Relaxed point defects in Ca2Ta2O7 (Fd-3m)

Each is one defect in a periodic cell, named by the atoms that it adds and removes. Nearby atoms may have rearranged, and its site needn't be the most stable one. Unless it was free, the lattice is the bulk crystal's, which may come from another functional.

One interstitial He atom (Ca16HeO56Ta16), relaxed in r2SCAN with the lattice free:
89
Lattice="-0.0105 0.0105 -10.4399 10.4399 -0.0105 0.0105 0.0105 -10.4399 0.0105" pbc="T T T"
Ta 7.857 -7.866 -10.408
Ca 7.825 -2.629 -10.424
Ca -0.004 -0.008 -10.434
Ta 5.233 -0.039 -10.418
O 9.154 -6.549 -9.726
O 3.916 -1.337 -9.737
O 1.319 -5.928 -9.172
O 3.306 -3.941 -9.172
O 4.56 -9.222 -9.052
O 8.569 -9.169 -9.104
O 1.327 -9.127 -9.147
O 6.599 -7.183 -9.052
O 6.504 -3.949 -9.147
O 9.728 -3.936 -9.12
O 1.303 -1.911 -9.131
O 6.536 -0.751 -9.115
O 3.94 -6.563 -8.552
O 9.143 -1.336 -8.512
Ta 2.63 -5.252 -7.858
Ca 2.647 -10.432 -7.841
Ta 5.243 -7.866 -7.794
Ca 0.006 -7.85 -7.825
Ca 7.81 -5.269 -7.841
Ta 0.009 -2.631 -7.822
Ca 5.227 -2.629 -7.825
Ta 7.839 -0.032 -7.812
O 1.319 -3.941 -7.156
O 6.547 -9.169 -7.082
O 1.912 -6.55 -6.556
O 3.927 -4.534 -6.556
O 9.153 -9.772 -6.498
O 3.927 -8.547 -6.497
O 9.128 -6.554 -6.523
O 5.925 -6.549 -6.497
O 9.15 -3.344 -6.501
O 0.711 -1.332 -6.512
O 3.921 -1.311 -6.533
O 7.139 -1.336 -6.508
O 1.313 -9.153 -5.923
O 6.531 -3.936 -5.923
Ca 7.836 -7.86 -5.204
Ta 2.6 -7.836 -5.223
Ta 5.214 -5.222 -5.223
Ca 10.417 -5.229 -5.234
Ca 2.596 -2.599 -5.245
Ta 7.84 -2.642 -5.202
Ta 0.009 -0.022 -5.213
Ca 5.227 -0.018 -5.215
O 3.893 -6.515 -4.537
O 9.15 -1.343 -4.5
O 1.256 -3.878 -3.965
O 9.739 -9.164 -3.898
O 3.317 -9.112 -3.892
O 6.515 -9.137 -3.884
O 1.281 -7.119 -3.941
O 6.489 -5.939 -3.892
O 8.506 -3.952 -3.892
O 4.496 -3.903 -3.941
O 6.531 -1.921 -3.908
O 1.319 -0.688 -3.902
O 9.105 -6.56 -3.299
O 3.927 -1.288 -3.31
Ca 5.164 -7.787 -2.673
Ca 2.554 -5.177 -2.667
Ta 2.64 -10.426 -2.581
Ca 7.82 -10.443 -2.564
Ta 10.438 -7.847 -2.611
Ta 7.804 -5.263 -2.581
Ta 5.214 -2.62 -2.622
Ca 10.417 -2.61 -2.615
O 1.329 -9.112 -1.905
O 6.489 -3.952 -1.905
O 3.813 -6.435 -1.409
O 3.951 -9.731 -1.27
O 9.165 -8.558 -1.284
O 7.109 -6.573 -1.27
O 0.684 -6.515 -1.328
O 9.105 -4.545 -1.283
O 3.893 -3.307 -1.328
O 1.912 -1.288 -1.294
O 5.925 -1.347 -1.295
O 9.128 -1.321 -1.29
O 6.61 -9.232 -0.651
O 1.281 -3.903 -0.725
He 5.061 -7.684 -0.16
Ca 2.549 -7.787 -0.057
Ca 5.164 -5.171 -0.057
Ta 10.438 -5.233 0.003
Ta 2.6 -2.62 -0.008
